Relaxed structures: Fm-3m NaCl(110) on Ima2 Sr2In2O5(100)

3 cells of NaCl(110) on 2 of Sr2In2O5(100), with [001] along [001]; the film is strained by +4.8% and +2.9% in the plane and −2.4% along its normal. The learned potential PET-MAD placed the film on the substrate, for up to three pairs of terminations. DFT then relaxed up to 6 Å on each side of the interface, with the rest of the substrate held and the rest of the film rigid, and the same atoms of each slab alone.

The interface (30 Cl, 24 In, 30 Na, 60 O and 24 Sr atoms), relaxed in r2SCAN+rVV10:
168
Lattice="5.8194 0 0 0 12.1175 0 0 0 56" pbc="T T F"
O 2.901 3.75 6.542
O 2.901 9.808 6.542
In 2.843 5.621 6.877
In 2.843 11.68 6.877
O 2.644 0.558 8.561
O 2.644 6.617 8.561
O 5.486 2.569 8.753
O 5.486 8.628 8.753
Sr 3.045 2.961 8.936
Sr 3.045 9.02 8.936
Sr 0.003 0.275 9.233
Sr 0.003 6.334 9.233
O 1.442 4.578 10.563
O 4.338 4.659 10.575
O 1.442 10.637 10.563
O 4.338 10.718 10.575
In 5.775 3.071 10.764
In 5.775 9.13 10.764
In 2.863 0.038 10.908
In 2.863 6.096 10.908
O 1.397 1.531 11.112
O 1.397 7.59 11.112
O 4.327 1.492 11.193
O 4.327 7.551 11.193
Sr 2.935 3.174 12.529
Sr 0.026 5.915 12.529
Sr 2.935 9.232 12.529
Sr 0.026 11.973 12.529
O 5.522 3.508 13.023
O 2.612 5.58 13.023
O 5.522 9.567 13.023
O 2.612 11.639 13.023
In 3.099 0.377 14.794
O 5.189 0.711 14.794
O 2.279 2.318 14.794
In 0.189 2.652 14.794
In 3.099 6.436 14.794
O 5.189 6.77 14.794
O 2.279 8.377 14.794
In 0.189 8.711 14.794
O 5.522 3.508 16.566
O 2.612 5.58 16.566
O 5.522 9.567 16.566
O 2.612 11.639 16.566
Sr 2.935 3.174 17.059
Sr 0.026 5.915 17.059
Sr 2.935 9.232 17.059
Sr 0.026 11.973 17.059
O 4.338 1.479 18.49
O 1.429 1.55 18.49
O 4.338 7.538 18.49
O 1.429 7.609 18.49
In 2.86 0 18.757
In 5.77 3.029 18.757
In 2.86 6.059 18.757
In 5.77 9.088 18.757
O 1.429 4.509 19.024
O 4.338 4.579 19.024
O 1.429 10.568 19.024
O 4.338 10.638 19.024
Sr 0.026 0.144 20.455
Sr 2.935 2.885 20.455
Sr 0.026 6.203 20.455
Sr 2.935 8.944 20.455
O 2.612 0.479 20.949
O 5.522 2.551 20.949
O 2.612 6.537 20.949
O 5.522 8.61 20.949
In 0.189 3.407 22.721
O 2.279 3.741 22.721
O 5.189 5.347 22.721
In 3.099 5.682 22.721
In 0.189 9.465 22.721
O 2.279 9.8 22.721
O 5.189 11.406 22.721
In 3.099 11.74 22.721
O 2.612 0.479 24.492
O 5.522 2.551 24.492
O 2.612 6.537 24.492
O 5.522 8.61 24.492
Sr 0.067 0.12 24.976
Sr 2.947 2.892 24.97
Sr 0.02 6.241 25.043
Sr 2.923 8.949 24.996
O 4.369 4.592 26.302
O 4.368 10.764 26.263
O 1.51 4.378 26.526
O 1.483 10.534 26.519
In 5.74 3.042 26.563
In 2.847 0.025 26.706
In 2.855 6.034 26.687
In 5.724 9.15 26.674
O 4.187 7.669 26.8
O 1.338 7.521 26.948
O 1.299 1.48 27.032
O 4.233 1.654 27.054
Sr 2.718 3.162 28.418
Sr 5.596 11.864 28.447
Sr 2.85 9.121 28.454
Sr 5.559 6.658 28.664
O 3.345 5.66 28.812
O 5.419 9.334 28.792
O 3.107 11.621 28.861
O 1.125 3.921 30.1
In 2.148 5.623 30.452
O 0.998 7.268 30.633
O 0.492 0.213 30.675
In 2.438 12.088 30.698
Na 0.147 9.382 31.015
Na 0.434 2.349 31.628
Cl 3.463 1.967 31.839
Cl 3.31 10.123 31.98
Cl 3.506 6.107 32.515
Na 0.302 6.407 32.587
Na 3.643 0.161 34.133
Cl 0.675 0.296 34.125
Cl 0.528 4.191 34.087
Na 3.27 8.342 34.22
Cl 0.407 8.388 34.222
Na 3.395 4.101 34.251
Na 0.589 2.195 36.043
Na 0.563 10.416 36.022
Cl 3.503 2.189 36.076
Na 0.5 6.277 36.107
Cl 3.411 6.251 36.083
Cl 3.461 10.328 36.069
Cl 0.551 0.213 38.013
Na 3.461 0.213 38.013
Cl 0.551 4.252 38.013
Na 3.461 4.252 38.013
Cl 0.551 8.291 38.013
Na 3.461 8.291 38.013
Na 0.551 2.232 39.929
Cl 3.461 2.232 39.929
Na 0.551 6.271 39.929
Cl 3.461 6.271 39.929
Na 0.551 10.31 39.929
Cl 3.461 10.31 39.929
Cl 0.551 0.213 41.846
Na 3.461 0.213 41.846
Cl 0.551 4.252 41.846
Na 3.461 4.252 41.846
Cl 0.551 8.291 41.846
Na 3.461 8.291 41.846
Na 0.551 2.232 43.762
Cl 3.461 2.232 43.762
Na 0.551 6.271 43.762
Cl 3.461 6.271 43.762
Na 0.551 10.31 43.762
Cl 3.461 10.31 43.762
Na 3.456 0.213 45.647
Na 3.456 4.252 45.647
Na 3.456 8.291 45.647
Cl 0.553 0.212 45.689
Cl 0.553 4.251 45.689
Cl 0.553 8.29 45.689
Cl 3.461 2.233 47.59
Cl 3.461 6.273 47.59
Cl 3.461 10.312 47.59
Na 0.561 2.235 47.673
Na 0.561 6.274 47.673
Na 0.561 10.313 47.673
Na 3.464 0.212 49.329
Na 3.464 4.251 49.329
Na 3.464 8.29 49.329
Cl 0.555 0.213 49.511
Cl 0.555 4.252 49.511
Cl 0.555 8.291 49.511

The strained slab of Fm-3m NaCl(110) alone (30 Cl and 30 Na atoms), relaxed in r2SCAN+rVV10:
60
Lattice="5.8194 0 0 0 12.1175 0 0 0 30.72" pbc="T T F"
Cl 3.477 2.25 6.737
Cl 3.477 6.289 6.737
Cl 3.477 10.328 6.737
Na 0.564 2.251 6.916
Na 0.564 6.29 6.916
Na 0.564 10.329 6.916
Na 3.478 0.232 8.575
Na 3.478 4.271 8.575
Na 3.478 8.31 8.575
Cl 0.566 0.233 8.658
Cl 0.566 4.272 8.658
Cl 0.566 8.311 8.658
Na 0.567 2.252 10.598
Cl 3.476 2.251 10.56
Na 0.567 6.291 10.598
Cl 3.476 6.29 10.56
Na 0.567 10.33 10.598
Cl 3.476 10.329 10.56
Cl 0.567 0.232 12.486
Na 3.477 0.232 12.486
Cl 0.567 4.271 12.486
Na 3.477 4.271 12.486
Cl 0.567 8.31 12.486
Na 3.477 8.31 12.486
Na 0.567 2.252 14.402
Cl 3.477 2.252 14.402
Na 0.567 6.291 14.402
Cl 3.477 6.291 14.402
Na 0.567 10.33 14.402
Cl 3.477 10.33 14.402
Cl 0.567 0.232 16.318
Na 3.477 0.232 16.318
Cl 0.567 4.271 16.318
Na 3.477 4.271 16.318
Cl 0.567 8.31 16.318
Na 3.477 8.31 16.318
Na 0.567 2.252 18.234
Cl 3.477 2.252 18.234
Na 0.567 6.291 18.234
Cl 3.477 6.291 18.234
Na 0.567 10.33 18.234
Cl 3.477 10.33 18.234
Na 3.472 0.232 20.119
Na 3.472 4.271 20.119
Na 3.472 8.311 20.119
Cl 0.569 0.231 20.161
Cl 0.569 4.27 20.161
Cl 0.569 8.309 20.161
Na 0.577 2.254 22.145
Cl 3.477 2.253 22.062
Na 0.577 6.293 22.145
Cl 3.477 6.292 22.062
Na 0.577 10.332 22.145
Cl 3.477 10.331 22.062
Na 3.48 0.231 23.802
Na 3.48 4.27 23.802
Na 3.48 8.309 23.802
Cl 0.571 0.232 23.983
Cl 0.571 4.272 23.983
Cl 0.571 8.311 23.983
